Relaxed surfaces of MgSnZnO4 (P4122)

Miller indices refer to the conventional cell with roughly a = 6.1 Å, c = 8.6 Å. A slab's termination, or an adsorbate's site, needn't be the most stable one. Unless it was free, the lattice is the bulk crystal's, which may come from another functional.

A (112) slab (16 Mg, 64 O, 16 Sn and 16 Zn atoms), relaxed in r2SCAN:
112
Lattice="8.6241 0 0 0 12.1948 0 0 0 26.7069" pbc="T T F"
O 1.149 6.426 7.167
O 1.064 9.728 7.157
O 4.951 6.835 7.338
Mg 7.854 9.818 7.44
O 5.679 9.867 7.422
Sn 2.94 6.886 7.55
Zn 8.593 6.749 8.687
Sn 5.467 8.284 8.734
Zn 2.041 9.945 8.675
O 3.416 2.226 8.795
O 7.286 2.327 8.776
O 7.357 5.279 8.821
O 7.493 8.387 8.812
Sn 5.39 11.259 8.84
O 7.426 11.356 8.774
O 3.396 11.459 8.792
O 3.354 5.426 8.908
Mg 5.393 5.432 8.925
O 3.337 8.325 8.913
Mg 5.355 2.313 9.063
Zn 8.286 0.804 9.197
Zn 2.472 3.801 9.196
Sn 3.133 0.75 10.15
O 5.288 0.659 10.145
Sn 7.527 3.821 10.16
O 5.434 3.867 10.212
O 5.504 9.815 10.24
O 5.353 6.92 10.251
Mg 7.612 9.868 10.304
O 1.134 0.77 10.384
O 0.997 3.802 10.417
O 1.012 9.927 10.446
O 1.206 6.831 10.466
Mg 3.369 6.852 10.49
O 7.594 2.407 11.709
O 3.162 2.118 11.769
Zn 4.311 3.813 11.846
O 7.678 5.203 11.79
Zn 6.494 6.843 11.84
Sn 1.157 8.431 11.785
O 7.589 11.324 11.842
Mg 1.012 11.46 11.796
O 3.155 11.561 11.769
Zn 6.512 0.776 11.862
Mg 1.003 2.243 11.878
Sn 1.134 5.304 11.897
O 3.167 5.41 11.91
O 3.171 8.304 11.923
O 7.678 8.486 11.892
Zn 4.316 9.885 11.864
O 1.152 0.738 13.239
O 1.031 3.794 13.245
O 1.156 6.892 13.242
Sn 3.181 0.712 13.349
Mg 7.586 3.755 13.297
O 0.97 9.905 13.275
O 5.282 0.758 13.432
Mg 3.274 6.908 13.41
Sn 7.493 9.951 13.358
O 5.468 3.772 13.465
O 5.343 6.869 13.462
O 5.464 9.925 13.468
Zn 0.004 0.778 14.843
O 3.366 2.177 14.815
O 7.483 2.36 14.784
O 7.479 5.253 14.797
Sn 5.446 5.36 14.81
Mg 5.315 8.42 14.829
Zn 2.2 9.887 14.845
Sn 5.47 2.232 14.922
Zn 2.182 3.82 14.867
O 3.366 5.46 14.917
Zn 8.623 6.85 14.861
O 7.474 8.546 14.938
O 7.467 11.297 14.938
Mg 5.324 11.398 14.911
O 3.277 11.534 14.865
O 3.282 8.256 14.997
O 5.518 3.832 16.241
Mg 7.681 3.811 16.217
O 5.324 0.736 16.261
O 5.309 6.861 16.29
O 5.446 9.893 16.323
Mg 3.3 0.796 16.403
O 1.192 0.848 16.467
O 1.041 3.744 16.456
O 1.122 6.796 16.495
Sn 3.215 6.842 16.547
Sn 7.445 9.913 16.557
O 0.976 10.004 16.562
Zn 6.784 6.862 17.511
Zn 3.974 9.859 17.51
Mg 1.043 8.35 17.644
O 7.649 2.338 17.794
Mg 1.081 5.231 17.782
O 7.666 5.237 17.799
O 3.18 2.276 17.895
O 3.045 5.385 17.886
O 2.974 8.336 17.931
O 7.728 8.437 17.912
O 7.708 11.399 17.915
O 3.114 11.502 17.933
Sn 1.078 11.599 17.867
Zn 6.353 0.718 18.032
Sn 1.155 2.379 17.973
Zn 4.281 3.914 18.02
Sn 7.252 3.777 19.157
O 1.367 0.796 19.285
Mg 3.542 0.845 19.267
O 0.638 3.828 19.369
O 5.461 4.237 19.54
O 5.376 0.935 19.55

A (102) slab (12 Mg, 48 O, 12 Sn and 12 Zn atoms), relaxed in r2SCAN with the first 36 atoms held:
84
Lattice="6.0982 0 0 0 14.9362 0 0 0 24.8806" pbc="T T F"
O 4.55 1.314 10.531
O 1.548 1.408 10.663
Mg 1.415 4.977 10.68
O 1.548 8.546 10.697
Zn 1.527 10.576 10.682
Mg 4.683 12.445 10.68
Zn 1.527 14.314 10.679
O 4.55 8.64 10.83
O 0.073 3.678 11.507
O 2.905 3.666 11.508
Mg 0 7.377 11.623
Sn 3.049 7.383 11.619
O 3.194 11.228 11.64
O 6.026 11.233 11.629
O 1.538 6.237 12.337
Zn 4.571 0.622 12.439
Sn 1.423 2.487 12.44
Zn 4.571 4.352 12.442
Sn 4.676 9.955 12.44
O 4.56 13.587 12.421
O 4.56 6.324 12.46
O 1.538 13.674 12.544
O 3.194 8.683 13.241
O 6.026 8.678 13.251
Mg 0 12.534 13.257
Sn 3.049 12.528 13.262
O 0.073 1.297 13.374
O 2.905 1.308 13.373
O 4.55 11.271 14.051
O 1.548 3.567 14.218
Zn 1.527 5.597 14.202
Mg 4.683 7.466 14.2
Zn 1.527 9.335 14.199
O 1.548 11.364 14.183
Mg 1.415 14.934 14.2
O 4.55 3.66 14.35
O 1.543 13.39 7.216
Mg 4.676 2.452 7.352
O 4.536 13.513 7.42
Zn 1.554 0.264 7.649
O 3.085 8.173 7.933
O 6.073 8.602 7.892
O 6.022 1.244 7.993
O 3.215 1.282 8.012
Mg 0.022 12.308 8.12
Sn 2.996 12.35 8.173
O 4.572 3.671 8.815
Sn 1.422 7.733 8.8
Zn 4.494 9.155 8.765
O 1.522 11.249 8.876
O 4.527 11.233 8.865
Sn 4.659 14.881 8.926
O 1.525 3.656 9.06
Zn 4.575 5.671 9.276
Mg 0.025 2.608 9.783
Sn 3.023 2.618 9.761
O 0.168 6.316 9.777
O 3.18 13.689 9.779
O 6.036 13.674 9.755
O 2.897 6.213 9.933
O 0.093 13.593 15.045
O 2.906 13.59 15.049
O 3.196 6.309 15.097
O 6.024 6.281 15.129
Sn 3.025 2.392 15.232
Mg 0.032 2.375 15.295
Zn 4.576 14.495 15.547
O 1.55 1.207 15.776
O 4.569 1.326 15.926
Sn 1.442 12.423 15.945
Sn 4.692 4.915 15.999
Zn 4.488 10.71 16.02
O 1.535 8.724 16.18
O 4.543 8.723 16.17
O 3.114 3.848 16.705
O 0.023 3.793 16.764
Mg 0.029 7.412 16.753
Sn 3.059 7.427 16.759
O 0.046 11.343 16.931
O 2.844 11.383 16.962
Zn 1.536 4.698 17.307
Mg 1.448 10.157 17.415
O 4.586 6.367 17.506
O 1.562 6.583 17.766

A (103) slab (16 Mg, 64 O, 16 Sn and 16 Zn atoms), relaxed in r2SCAN with the first 44 atoms held:
112
Lattice="6.0982 0 0 0 20.2245 0 0 0 24.7391" pbc="T T F"
Mg 0 16.185 10.446
Sn 3.049 16.178 10.45
Sn 1.423 0.918 10.493
Mg 0 5.875 10.54
Sn 3.049 5.881 10.536
Mg 4.683 11.03 10.493
Zn 4.571 2.754 10.819
Zn 1.527 12.87 10.817
O 1.538 4.628 11.044
O 4.55 14.803 11.008
O 4.56 4.692 11.18
O 3.194 9.664 11.226
O 6.026 9.671 11.217
O 1.548 14.872 11.155
O 0.073 19.807 11.205
O 2.905 19.819 11.206
Sn 4.676 8.272 11.793
Mg 1.415 18.384 11.793
O 1.548 1.671 12.431
O 3.194 6.879 12.359
O 6.026 6.872 12.369
O 4.56 11.851 12.406
O 2.905 16.949 12.38
O 0.073 16.961 12.38
O 1.538 11.915 12.542
O 4.55 1.74 12.578
Zn 1.527 3.673 12.769
Zn 4.571 13.789 12.767
Mg 0 10.669 13.046
Sn 3.049 10.662 13.049
Mg 0 0.358 13.139
Sn 3.049 0.365 13.136
Mg 4.683 5.513 13.093
Sn 1.423 15.626 13.093
Zn 1.527 7.354 13.417
Zn 4.571 17.462 13.419
O 4.55 9.287 13.608
O 1.538 19.336 13.644
O 3.194 4.148 13.826
O 6.026 4.154 13.816
O 1.548 9.356 13.754
O 0.073 14.291 13.805
O 2.905 14.303 13.806
O 4.56 19.4 13.78
O 2.997 17.553 7.037
O 6.029 7.605 7.059
O 4.601 2.594 7.209
O 1.519 12.628 7.254
O 1.569 2.496 7.386
O 4.522 12.639 7.45
Sn 1.316 6.479 7.844
Sn 3.126 1.421 7.916
Mg 6.071 1.394 7.889
Zn 4.57 4.313 7.899
Mg 0.036 11.45 7.947
Zn 1.468 14.413 7.897
Mg 4.396 16.61 7.858
Sn 2.968 11.453 8.005
Zn 2.084 18.442 8.312
O 4.55 0.104 8.359
Zn 4.985 8.379 8.404
O 1.531 10.14 8.432
O 2.909 5.176 8.513
O 4.558 10.203 8.5
O 5.917 15.241 8.454
O 1.563 0.072 8.561
O 0.091 5.057 8.59
O 3.14 15.104 8.631
Mg 1.435 3.613 9.14
Sn 4.65 13.77 9.175
O 4.551 17.366 9.743
O 0.07 2.252 9.782
O 2.915 2.261 9.807
O 1.553 7.209 9.758
O 3.192 12.373 9.828
O 6.031 12.414 9.777
O 1.539 17.418 9.938
O 4.573 7.252 9.957
Zn 4.589 19.368 10.107
Zn 1.554 9.235 10.184
Sn 4.628 2.807 14.432
Mg 1.402 12.917 14.479
O 3.184 1.333 14.988
O 5.984 1.366 14.968
O 0.13 11.401 15.037
O 2.877 11.459 14.968
O 1.55 6.433 15.145
O 4.605 6.359 15.064
O 1.615 16.422 15.073
O 4.523 16.462 15.174
Zn 1.708 18.44 15.46
Zn 1.504 2.167 15.612
Mg 0.079 5.082 15.59
Zn 4.593 8.254 15.56
Sn 1.471 10.016 15.689
Zn 4.567 12.092 15.672
Sn 3.121 15.028 15.692
Mg 4.688 20.198 15.674
Sn 3.086 5.143 15.878
Mg 0.04 15.065 16.131
O 4.623 3.834 16.16
O 1.612 13.914 16.248
O 1.538 3.887 16.262
O 4.593 13.835 16.272
O 0.057 19.013 16.325
O 2.974 8.978 16.435
O 0.181 8.74 16.484
O 3.35 18.884 16.504
Mg 1.726 7.505 16.881
Sn 4.848 17.656 16.855
O 2.848 6.132 17.582
O 5.545 16.142 17.734

A (113) slab (20 Mg, 80 O, 20 Sn and 20 Zn atoms), relaxed in r2SCAN with the first 53 atoms held:
140
Lattice="8.6241 0 0 4.3121 15.5462 0 0 0 26.0643" pbc="T T F"
O 3.149 6.73 10.832
Mg 9.625 6.81 10.876
O 7.588 6.966 10.862
O 9.66 14.639 10.929
Zn 4.312 8.366 11.134
O 0.959 2.117 11.316
Sn 7.474 2.151 11.391
O 7.665 9.748 11.411
O 5.451 2.097 11.517
Sn 9.774 9.804 11.471
O 3.173 9.94 11.47
Zn 6.471 11.359 11.73
O 9.763 5.073 11.943
O 11.798 12.777 11.989
Sn 9.774 12.913 11.989
O 7.665 12.969 12.049
Sn 3.162 5.02 12.069
O 5.271 5.054 12.144
Zn 4.312 14.351 12.326
O 9.66 8.078 12.53
O 3.276 0.204 12.598
Mg 5.313 0.361 12.584
O 7.461 0.44 12.628
Mg 7.624 8.005 12.67
O 5.476 8.016 12.76
Zn 2.153 1.791 12.926
O 9.788 11.113 13.091
O 7.461 3.142 13.223
Mg 3.312 11.124 13.182
Mg 5.313 3.222 13.267
O 3.276 3.378 13.253
O 5.348 11.05 13.321
Zn 8.624 4.778 13.525
O 9.583 14.075 13.708
O 3.353 6.16 13.802
Sn 7.474 14.109 13.782
Sn 5.462 6.216 13.862
O 7.485 6.352 13.862
O 5.451 14.056 13.908
Zn 2.159 7.77 14.121
O 5.451 1.485 14.334
O 7.485 9.189 14.381
Sn 5.462 9.325 14.38
O 3.353 9.381 14.44
Sn 7.474 1.432 14.46
O 0.959 1.466 14.535
Zn 8.624 10.763 14.717
O 5.348 4.49 14.922
O 11.9 12.162 14.989
Mg 5.313 12.319 14.975
O 7.461 12.399 15.02
Mg 3.312 4.417 15.061
O 9.788 4.428 15.152
O 9.772 12.041 7.095
O 7.269 4.307 7.157
O 3.513 4.647 7.154
O 4.984 12.247 7.333
Sn 5.349 4.19 7.534
Sn 11.611 12.235 7.502
O 9.733 15.042 7.71
O 3.403 7.42 7.91
O 7.275 7.426 7.936
Zn 8.206 5.788 7.96
O 5.722 15.191 7.965
Mg 7.839 15.153 8.013
Mg 5.34 7.401 8.171
O 5.539 2.479 8.407
Mg 7.575 2.669 8.433
O 7.399 10.346 8.501
O 3.358 10.534 8.541
O 0.896 2.669 8.582
Zn 2.467 8.886 8.578
Mg 5.44 10.566 8.604
Zn 8.583 11.855 8.668
Sn 3.097 5.68 8.888
O 5.256 5.606 9.015
Sn 5.462 13.471 9
O 9.723 5.669 9.111
O 11.946 13.396 9.116
O 7.512 13.461 9.058
Zn 10.721 15.031 9.289
Sn 1.178 0.965 9.519
O 3.218 0.804 9.626
Sn 7.509 8.654 9.562
O 5.431 8.757 9.567
O 7.655 0.976 9.676
O 9.612 8.612 9.766
Zn 4.312 2.354 9.949
O 7.563 3.813 10.218
Mg 9.628 3.887 10.179
O 3.135 4.032 10.214
O 5.349 11.782 10.178
Mg 3.354 11.635 10.345
O 9.822 11.589 10.376
Zn 6.489 5.387 10.625
O 5.48 14.718 10.698
Mg 7.603 14.682 10.787
Zn 10.781 13.738 15.246
O 5.514 7.546 15.495
Mg 7.671 7.488 15.496
Mg 5.284 15.204 15.559
O 11.883 15.317 15.646
O 9.666 7.346 15.689
O 7.426 15.086 15.679
Zn 4.364 1.188 15.927
O 5.305 10.538 16.099
O 7.664 2.564 16.206
Sn 1.149 2.693 16.251
O 3.19 2.709 16.254
Sn 3.194 10.448 16.273
O 9.739 10.39 16.303
Zn 6.381 4.124 16.57
O 7.646 5.723 16.745
O 3.202 5.649 16.803
O 5.46 13.525 16.769
Sn 9.785 5.676 16.874
Sn 7.487 13.355 16.891
O 9.573 13.53 17.001
Zn 4.283 7.268 17.18
O 0.831 0.973 17.335
O 7.687 8.588 17.321
Mg 9.745 8.562 17.252
Zn 6.764 10.207 17.293
Mg 7.423 0.896 17.379
O 3.078 8.768 17.351
O 5.434 0.921 17.554
Mg 3.568 3.977 17.829
Mg 9.686 11.689 17.753
O 1.406 3.906 17.873
O 11.621 11.65 17.931
Zn 3.905 13.271 17.868
O 7.727 11.681 17.972
O 5.434 4.008 18.159
Zn 2.008 0.131 18.334
Sn 7.288 6.885 18.353
O 9.292 6.871 18.541
O 11.792 14.84 18.64
O 7.609 14.505 18.687
Sn 9.735 14.845 18.657
O 5.465 7.173 18.769

A (104) slab (20 Mg, 80 O, 20 Sn and 20 Zn atoms), relaxed in r2SCAN with the first 56 atoms held:
140
Lattice="6.0982 0 0 0 25.8717 0 0 0 25.1204" pbc="T T F"
O 4.55 19.512 10.676
Sn 1.423 -0.001 10.801
O 1.548 6.303 10.773
Sn 4.676 12.934 10.801
O 1.548 19.566 10.829
O 4.55 6.357 10.925
O 3.194 11.492 11.225
O 6.026 11.484 11.234
Zn 4.571 1.793 11.31
Mg 0 4.926 11.345
Sn 3.049 4.933 11.343
Zn 1.527 8.261 11.31
O 0.073 24.47 11.375
O 2.905 24.482 11.377
O 1.538 3.635 11.722
Mg 4.683 10.06 11.817
O 4.56 16.434 11.77
Mg 1.415 22.995 11.817
O 4.56 3.685 11.864
O 1.538 16.484 11.912
Zn 1.527 11.858 12.324
Mg 0 15.193 12.288
Sn 3.049 15.186 12.291
Zn 4.571 18.326 12.324
O 0.073 21.52 12.258
O 2.905 21.509 12.256
O 3.194 8.627 12.409
O 6.026 8.635 12.4
O 4.55 13.762 12.708
O 1.548 0.554 12.805
Sn 4.676 7.185 12.833
Sn 1.423 20.121 12.833
O 1.548 13.816 12.861
O 4.55 0.608 12.958
Zn 1.527 2.511 13.342
O 3.194 5.743 13.257
O 6.026 5.735 13.266
Zn 4.571 21.915 13.342
O 0.073 18.721 13.408
O 2.905 18.733 13.41
Mg 0 25.048 13.378
Sn 3.049 25.055 13.375
Mg 4.683 4.31 13.849
O 4.56 10.684 13.802
Mg 1.415 17.246 13.849
O 1.538 23.757 13.754
O 1.538 10.735 13.944
O 4.56 23.807 13.896
Mg 0 9.444 14.321
Sn 3.049 9.437 14.323
O 0.073 15.771 14.291
O 2.905 15.759 14.289
O 3.194 2.877 14.441
O 6.026 2.885 14.433
Zn 1.527 6.109 14.356
Zn 4.571 12.577 14.356
O 2.823 22.388 7.175
O 0.18 22.504 7.184
Zn 1.456 21.039 7.535
O 4.605 2.006 7.681
Mg 4.58 21.766 7.765
O 1.585 1.919 7.872
Mg 1.447 8.321 7.981
O 2.848 7.034 8.105
O 0.045 7.059 8.154
O 5.914 20.126 8.237
Zn 1.542 23.447 8.186
Mg 6.077 0.748 8.251
Sn 3.126 0.761 8.288
O 3.162 20.077 8.345
Zn 4.589 3.616 8.565
O 4.555 25.302 8.596
O 1.553 11.999 8.701
Sn 1.449 5.746 8.797
Sn 4.644 18.645 8.823
O 1.539 25.285 8.78
O 4.586 12.05 8.913
O 3.276 17.209 9.139
Zn 4.488 7.438 9.204
O 6.037 17.249 9.177
O 0.121 4.333 9.286
O 2.916 4.356 9.302
Mg 0.03 10.836 9.348
Sn 3.045 10.828 9.324
O 1.528 9.437 9.507
O 4.53 9.423 9.557
Zn 1.54 13.714 9.609
Mg 1.454 2.796 9.741
Mg 4.68 15.96 9.81
O 4.547 22.204 9.771
O 1.516 22.195 9.882
O 0.073 1.42 10.236
Zn 1.61 17.608 10.16
Zn 4.572 24.112 10.212
O 2.918 1.403 10.262
O 3.213 14.355 10.312
O 5.997 14.386 10.274
Sn 3.046 20.93 10.264
Mg 6.069 20.938 10.261
O 4.553 8.027 14.686
O 1.543 8.048 14.804
Sn 4.658 1.466 14.931
Sn 1.423 14.399 14.919
O 1.57 20.69 14.879
O 4.539 20.688 15.106
O 3.183 0.011 15.321
O 2.919 12.94 15.347
O 0.092 12.914 15.372
Sn 3.07 19.198 15.379
Mg 6.063 19.208 15.358
O 6 25.861 15.368
Zn 1.58 22.658 15.464
Zn 4.595 16.122 15.573
O 1.514 18.105 15.767
O 1.52 4.969 15.904
O 4.529 4.981 15.902
O 4.578 18.049 15.911
Mg 4.665 24.335 15.852
Mg 1.454 11.483 15.955
Zn 1.521 0.783 16.069
Sn 2.989 3.706 16.324
O 2.908 9.979 16.303
Mg 0.026 3.724 16.36
O 0.164 9.939 16.354
O 6.017 22.995 16.434
Zn 4.487 6.876 16.534
O 3.217 23.075 16.457
O 4.543 2.423 16.739
O 1.533 2.451 16.935
Sn 1.427 8.358 16.869
O 1.566 14.821 16.895
Sn 4.586 21.708 16.974
Zn 4.604 10.593 17.083
O 4.59 14.88 17.072
Sn 3.14 13.548 17.334
Mg 6.09 13.558 17.401
O 6.046 7.279 17.503
O 2.971 7.391 17.534
O 1.591 12.384 17.787
O 4.606 12.282 17.89

A (210) slab (16 Mg, 64 O, 16 Sn and 16 Zn atoms), relaxed in r2SCAN:
112
Lattice="8.622 0 0 0 13.636 0 0 0 25.3173" pbc="T T F"
O 4.246 3.472 7.07
O 4.246 10.362 7.122
Mg 2.424 10.533 7.505
O 6.299 5.774 7.656
Mg 4.316 12.235 7.836
O 2.307 12.371 7.787
Sn 4.476 5.224 7.917
O 6.312 12.498 7.916
O 2.429 5.57 8.011
Zn 5.09 9.074 8.129
Zn 3.485 2.263 8.191
O 8.532 0.918 8.505
O 0.141 7.636 8.508
Sn 6.512 0.653 8.624
O 4.145 7.468 8.647
O 4.412 0.638 8.674
Sn 2.091 7.416 8.738
Zn 7.476 6.243 9.056
O 2.019 9.47 9.068
Zn 1.122 12.949 9.112
O 6.541 2.611 9.157
Sn 8.559 2.766 9.318
Mg 8.603 9.453 9.284
O 6.563 9.554 9.308
O 2.015 2.741 9.396
Mg 6.48 11.541 9.728
O 0.059 4.677 9.835
O 4.263 4.789 9.92
O 8.559 11.479 9.891
O 4.385 11.639 9.884
Mg 2.19 4.787 9.955
O 2.229 6.745 10.63
Mg 4.321 6.715 10.636
Zn 3.215 10.217 10.599
O 6.376 13.573 10.554
O 2.215 0.086 10.738
Zn 5.39 3.4 10.65
O 6.391 6.891 10.685
Sn 4.276 13.503 10.653
Sn 6.439 8.827 11.226
O 4.225 1.884 11.33
O 0.066 2.159 11.281
O 8.53 8.996 11.287
Sn 2.155 2.068 11.413
O 4.366 8.758 11.399
O 6.541 10.832 11.82
O 2.062 4.034 11.876
Mg 0.014 4.236 11.911
Sn 8.608 11.016 11.888
O 6.569 4.121 12.029
Zn 1.075 7.503 12.015
Zn 7.525 0.659 12.053
O 2.056 10.929 12.079
Mg 6.462 6.103 12.547
O 4.397 6.217 12.643
O 4.215 13.001 12.612
O 8.525 6.09 12.706
O 0.086 12.873 12.674
Mg 2.151 12.987 12.771
O 6.367 8.161 13.239
O 2.258 1.333 13.289
Zn 3.214 4.796 13.264
Zn 5.386 11.587 13.302
Mg 4.325 1.218 13.406
O 6.373 1.42 13.441
Sn 4.297 8.074 13.43
O 2.23 8.258 13.497
Sn 6.466 3.386 13.904
O 0.055 10.332 13.918
O 4.377 3.295 14.036
O 8.536 3.571 13.987
O 4.219 10.094 14.03
Sn 2.128 10.263 14.092
O 6.526 5.369 14.579
O 2.08 12.199 14.632
Zn 1.079 2.054 14.667
Sn 8.587 5.587 14.665
Zn 7.526 8.874 14.718
O 6.54 12.345 14.687
Mg 0.011 12.375 14.681
O 2.065 5.518 14.763
Mg 6.501 0.668 15.363
O 8.574 0.666 15.397
O 0.074 7.451 15.433
O 4.248 7.611 15.427
O 4.37 0.777 15.483
Mg 2.169 7.549 15.59
O 6.326 2.714 15.921
Sn 4.248 2.688 15.999
O 2.252 9.537 16.01
Mg 4.292 9.637 16.033
O 2.23 2.843 16.16
Zn 5.433 6.142 16.205
O 6.33 9.62 16.249
Zn 3.165 12.848 16.261
O 0.101 4.816 16.643
Sn 6.402 11.675 16.579
Sn 2.201 4.801 16.693
O 8.456 11.623 16.671
O 4.221 4.537 16.812
O 4.452 11.454 16.809
Zn 7.796 3.191 17.126
Zn 0.779 10.016 17.188
O 6.74 13.521 17.307
Sn 0.165 0.23 17.4
O 2.001 6.592 17.401
O 6.618 6.719 17.531
Mg 0.005 6.855 17.482
O 1.988 13.317 17.661
Mg 6.735 8.557 17.813
O 8.557 1.983 18.247
O 8.557 8.728 18.196

A (100) slab (8 Mg, 32 O, 8 Sn and 8 Zn atoms), relaxed in r2SCAN with the first 28 atoms held:
56
Lattice="6.0982 0 0 0 8.622 0 0 0 25.16" pbc="T T F"
O 1.538 2.08 10.281
O 4.56 2.231 10.281
Mg 1.415 0 10.354
Mg 4.683 4.311 10.354
O 4.56 6.391 10.426
O 1.538 6.542 10.426
Mg 0 6.466 11.769
Sn 3.049 6.466 11.776
Zn 4.571 1.078 11.881
Zn 1.527 3.233 11.881
O 3.194 4.392 11.902
O 6.026 4.386 11.891
O 0.073 8.547 11.891
O 2.905 8.541 11.902
O 4.55 6.385 13.258
O 1.548 6.547 13.258
Sn 1.423 0 13.403
Sn 4.676 4.311 13.403
O 1.548 2.074 13.547
O 4.55 2.236 13.547
O 0.073 0.075 14.914
O 2.905 0.081 14.904
O 3.194 4.23 14.904
O 6.026 4.236 14.914
Zn 1.527 5.389 14.925
Zn 4.571 7.544 14.925
Mg 0 2.155 15.037
Sn 3.049 2.155 15.029
O 4.56 6.396 7.111
O 1.538 6.537 7.111
O 1.581 1.776 7.403
O 4.517 2.535 7.403
Sn 4.597 4.532 7.475
Sn 1.501 8.401 7.475
O 0.036 0.047 8.816
Mg 0 2.155 8.848
O 6.062 4.264 8.816
Zn 1.502 5.483 8.782
Zn 4.596 7.45 8.782
O 2.994 0.041 8.861
Sn 3.049 2.155 8.887
O 3.104 4.27 8.861
O 1.547 2.108 16.415
O 4.551 2.203 16.415
O 4.577 6.318 16.417
O 1.521 6.615 16.417
Mg 1.377 0.082 16.667
Mg 4.722 4.229 16.667
Zn 4.621 0.712 17.634
Zn 1.477 3.599 17.634
Mg 0 6.466 17.644
Sn 3.049 6.466 17.649
O 0.001 4.595 18.026
O 3.124 4.554 18.015
O 6.097 8.338 18.026
O 2.974 8.379 18.015
